Relaxed structures from a DFT study of these cases:
- the reaction Zn* + F* + CH3OH(g) → Zn(OCH3)* + HF(g) at a top Zn atom (originally bonded to 4 F and 1 O) on fluorinated wurtzite ZnO(10-10), with 11.9 F per nm²
- the reaction Zn(OCH3)* + F* → Zn vacancy + ZnF(OCH3)(g) at a top Zn atom (originally bonded to 4 F and 1 O) on fluorinated wurtzite ZnO(10-10), with 11.9 F per nm²
- the reaction Zn* + 2 F* → Zn vacancy + ZnF2(g) at a top Zn atom (originally bonded to 4 F and 1 O) on fluorinated wurtzite ZnO(10-10), with 11.9 F per nm²
- the reaction Zn* + 2 F* + CH3OH(g) → Zn vacancy + ZnF(OCH3)(g) + HF(g) at a top Zn atom (originally bonded to 4 F and 1 O) on fluorinated wurtzite ZnO(10-10), with 11.9 F per nm²
- the reaction Zn* + F* + Si(CH3)3(OCH3)(g) → Zn(OCH3)* + SiF(CH3)3(g) at a top Zn atom (originally bonded to 4 F and 1 O) on fluorinated wurtzite ZnO(10-10), with 11.9 F per nm²
- the reaction Zn* + 2 F* + Si(CH3)3(OCH3)(g) → Zn vacancy + ZnF(OCH3)(g) + SiF(CH3)3(g) at a top Zn atom (originally bonded to 4 F and 1 O) on fluorinated wurtzite ZnO(10-10), with 11.9 F per nm²
- a top Zn atom (originally bonded to 4 F and 1 O) carrying 1 OCH3 (the surface has 1 F fewer) on fluorinated wurtzite ZnO(10-10), with 11.9 F per nm²

They can include metastable forms and reference structures, such as a clean host or a free molecule. Learned potentials proposed many of the starting structures, and made any amorphous part.

A slab (CF31H3O49Zn64), relaxed in r2SCAN+rVV10 with the first 72 atoms held:
148
Lattice="12.232 0 0 -5.4269 10.9622 0 0 0 32.5" pbc="T T F"
F 7.604 2.604 6
F 3.189 5.344 6
F -1.225 8.085 6
F 6.592 10.825 6
F 5.708 0.108 6.566
F 1.293 2.848 6.566
F 9.11 5.589 6.566
F 4.696 8.329 6.566
Zn 0.763 1.065 7.164
Zn 8.58 3.806 7.164
Zn 4.166 6.546 7.164
Zn -0.249 9.287 7.164
Zn 6.806 1.475 7.353
Zn 2.391 4.216 7.353
Zn -2.023 6.957 7.353
Zn 5.794 9.697 7.353
O 2.419 0.333 7.753
O 10.237 3.073 7.753
O 5.822 5.814 7.753
O 1.407 8.554 7.753
F 8.484 0.379 7.923
F 4.069 3.119 7.923
F -0.345 5.86 7.923
F 7.472 8.6 7.923
O 11.643 0.29 8.563
Zn 10.093 1.431 8.645
O 7.228 3.031 8.563
Zn 5.678 4.171 8.645
O 2.813 5.771 8.563
Zn 1.264 6.912 8.645
O -1.601 8.512 8.563
Zn -3.151 9.652 8.645
Zn 3.641 1.34 8.679
Zn -0.774 4.081 8.679
Zn 7.043 6.822 8.679
Zn 2.629 9.562 8.679
F 5.519 0.695 8.988
F 1.105 3.436 8.988
F 8.922 6.176 8.988
F 4.507 8.917 8.988
Zn 12.2 0.006 10.413
Zn 7.785 2.747 10.413
Zn 3.371 5.487 10.413
Zn -1.044 8.228 10.413
O 9.46 1.704 10.505
O 5.045 4.444 10.505
O 0.63 7.185 10.505
O -3.784 9.925 10.505
O 3.331 1.725 10.573
O -1.083 4.466 10.573
O 6.734 7.206 10.573
O 2.319 9.947 10.573
Zn 6.114 0.017 10.766
Zn 1.699 2.757 10.766
Zn -2.716 5.498 10.766
Zn 5.102 8.238 10.766
Zn 9.171 0.023 11.44
Zn 10.832 2.724 11.447
Zn 4.756 2.763 11.44
Zn 0.342 5.504 11.44
Zn 6.417 5.465 11.447
Zn -4.073 8.244 11.44
Zn 2.002 8.205 11.447
Zn -2.412 10.946 11.447
O 0.27 1.677 11.48
O 6.446 1.766 11.519
O 8.087 4.417 11.48
O 2.031 4.507 11.519
O -2.384 7.247 11.519
O 3.673 7.158 11.48
O -0.742 9.898 11.48
O 5.433 9.988 11.519
O 2.485 0.292 13.343
O 8.66 0.389 13.306
Zn 0.798 1.32 13.345
O 10.291 3.03 13.331
O 4.254 3.131 13.308
O 5.89 5.784 13.344
O -0.167 5.875 13.304
Zn 4.203 6.813 13.349
O 1.464 8.514 13.343
O 7.654 8.603 13.313
Zn -0.219 9.548 13.348
Zn 6.984 1.411 13.376
Zn 8.615 4.074 13.352
Zn 2.581 4.156 13.371
Zn -1.851 6.886 13.381
Zn 5.978 9.629 13.377
Zn -0.489 4.105 14.007
Zn 2.896 9.601 14.049
Zn 3.912 1.382 14.055
Zn 7.331 6.851 14.071
O 5.548 0.341 14.213
O 1.149 3.078 14.191
O 8.964 5.812 14.244
O 4.536 8.568 14.212
O 11.677 0.333 14.337
O 7.255 3.079 14.331
O 2.847 5.821 14.335
O -1.573 8.556 14.338
Zn 9.998 1.366 14.416
Zn 5.582 4.117 14.419
Zn 1.164 6.846 14.424
Zn -3.251 9.592 14.425
F 3.313 2.064 15.833
F -1.07 4.712 15.791
F 6.717 7.539 15.841
F 2.306 10.262 15.832
Zn 1.427 2.732 16.094
Zn 9.314 5.406 16.146
Zn 4.831 8.204 16.107
Zn 0.43 10.923 16.106
Zn 0.076 0.091 16.203
Zn 7.884 2.803 16.185
Zn 3.468 5.549 16.194
Zn -0.933 8.279 16.188
O 9.431 1.663 16.255
O 5.018 4.405 16.265
O 0.609 7.127 16.277
O -3.81 9.893 16.273
F 6.27 1.741 16.879
F 1.853 4.497 16.891
F -2.544 7.213 16.887
F 5.278 9.969 16.893
O 0.189 1.762 17.041
O 8.038 4.45 17.068
O 3.631 7.2 17.068
O -0.777 9.927 17.068
Zn 9.051 0.125 17.483
Zn 4.603 2.839 17.463
Zn 0.158 5.591 17.492
Zn 8.011 8.316 17.456
Zn 10.773 2.55 17.613
Zn 6.375 5.181 17.637
Zn 1.973 7.927 17.657
Zn -2.439 10.649 17.653
F 3.513 1.468 18.261
O -1.097 4.357 18.277
F 6.936 6.944 18.27
F 2.532 9.709 18.261
F 9.868 1.279 18.807
F 5.416 3.965 18.814
F 1.009 6.73 18.839
F -3.397 9.427 18.818
H 9.579 4.915 19.539
C -1.596 4.645 19.6
H -1.034 5.472 20.038
H -1.488 3.768 20.242

A slab (CF31H3O49Zn64), relaxed in r2SCAN+rVV10 with the first 72 atoms held:
148
Lattice="12.232 0 0 -5.4269 10.9622 0 0 0 32.5" pbc="T T F"
F 7.604 2.604 6
F 3.189 5.344 6
F -1.225 8.085 6
F 6.592 10.825 6
F 5.708 0.108 6.566
F 1.293 2.848 6.566
F 9.11 5.589 6.566
F 4.696 8.329 6.566
Zn 0.763 1.065 7.164
Zn 8.58 3.806 7.164
Zn 4.166 6.546 7.164
Zn -0.249 9.287 7.164
Zn 6.806 1.475 7.353
Zn 2.391 4.216 7.353
Zn -2.023 6.957 7.353
Zn 5.794 9.697 7.353
O 2.419 0.333 7.753
O 10.237 3.073 7.753
O 5.822 5.814 7.753
O 1.407 8.554 7.753
F 8.484 0.379 7.923
F 4.069 3.119 7.923
F -0.345 5.86 7.923
F 7.472 8.6 7.923
O 11.643 0.29 8.563
Zn 10.093 1.431 8.645
O 7.228 3.031 8.563
Zn 5.678 4.171 8.645
O 2.813 5.771 8.563
Zn 1.264 6.912 8.645
O -1.601 8.512 8.563
Zn -3.151 9.652 8.645
Zn 3.641 1.34 8.679
Zn -0.774 4.081 8.679
Zn 7.043 6.822 8.679
Zn 2.629 9.562 8.679
F 5.519 0.695 8.988
F 1.105 3.436 8.988
F 8.922 6.176 8.988
F 4.507 8.917 8.988
Zn 12.2 0.006 10.413
Zn 7.785 2.747 10.413
Zn 3.371 5.487 10.413
Zn -1.044 8.228 10.413
O 9.46 1.704 10.505
O 5.045 4.444 10.505
O 0.63 7.185 10.505
O -3.784 9.925 10.505
O 3.331 1.725 10.573
O -1.083 4.466 10.573
O 6.734 7.206 10.573
O 2.319 9.947 10.573
Zn 6.114 0.017 10.766
Zn 1.699 2.757 10.766
Zn -2.716 5.498 10.766
Zn 5.102 8.238 10.766
Zn 9.171 0.023 11.44
Zn 10.832 2.724 11.447
Zn 4.756 2.763 11.44
Zn 0.342 5.504 11.44
Zn 6.417 5.465 11.447
Zn -4.073 8.244 11.44
Zn 2.002 8.205 11.447
Zn -2.412 10.946 11.447
O 0.27 1.677 11.48
O 6.446 1.766 11.519
O 8.087 4.417 11.48
O 2.031 4.507 11.519
O -2.384 7.247 11.519
O 3.673 7.158 11.48
O -0.742 9.898 11.48
O 5.433 9.988 11.519
O 2.483 0.304 13.342
O 8.665 0.393 13.307
O 10.295 3.035 13.34
O 4.252 3.123 13.313
Zn 8.608 4.067 13.346
O 5.881 5.774 13.34
O -0.169 5.872 13.298
O 1.472 8.526 13.333
O 7.649 8.611 13.306
Zn -0.215 9.555 13.346
Zn 0.804 1.344 13.359
Zn 6.983 1.411 13.378
Zn 2.579 4.144 13.372
Zn 4.193 6.796 13.357
Zn -1.848 6.889 13.372
Zn 5.972 9.631 13.38
Zn -0.503 4.118 14.034
Zn 7.311 6.86 14.049
Zn 2.913 9.599 14.042
Zn 3.91 1.38 14.079
O 5.551 0.34 14.219
O 1.139 3.099 14.236
O 8.949 5.822 14.206
O 4.54 8.552 14.214
O 11.687 0.335 14.335
O 7.256 3.078 14.336
O -1.576 8.56 14.319
Zn 10.007 1.363 14.417
Zn 5.575 4.117 14.432
O 2.849 5.795 14.36
Zn 1.183 6.849 14.383
Zn -3.251 9.596 14.413
F -1.095 4.801 15.81
F 6.717 7.523 15.831
F 2.332 10.254 15.826
F 3.313 2.04 15.863
Zn 9.251 5.446 16.101
Zn 4.823 8.165 16.114
Zn 0.45 10.899 16.106
Zn 0.106 0.083 16.192
Zn 1.441 2.833 16.154
Zn 7.918 2.798 16.178
O 0.628 7.141 16.217
Zn -0.934 8.259 16.159
O 9.459 1.652 16.266
O 5.016 4.399 16.277
Zn 3.393 5.489 16.254
O -3.791 9.873 16.267
F 6.327 1.709 16.87
F -2.552 7.219 16.869
F 5.291 9.949 16.866
O 0.247 1.736 17.053
O 8.046 4.448 17.055
O 3.614 7.177 17.08
O -0.742 9.885 17.063
O 1.902 4.456 17.201
Zn 4.674 2.796 17.441
Zn 0.186 5.594 17.404
Zn 9.057 0.09 17.467
Zn 8.002 8.312 17.46
Zn 10.814 2.444 17.648
Zn 6.383 5.174 17.633
Zn 1.952 7.935 17.633
Zn -2.405 10.6 17.645
F -0.945 4.244 18.243
F 3.668 1.371 18.273
F 6.909 6.947 18.258
F 2.518 9.703 18.256
C 2.239 4.134 18.601
H 2.351 3.057 18.719
F 9.883 1.207 18.817
F 5.481 3.917 18.815
F 0.873 6.812 18.789
F -3.4 9.42 18.816
H 3.161 4.648 18.879
H 1.444 4.475 19.262
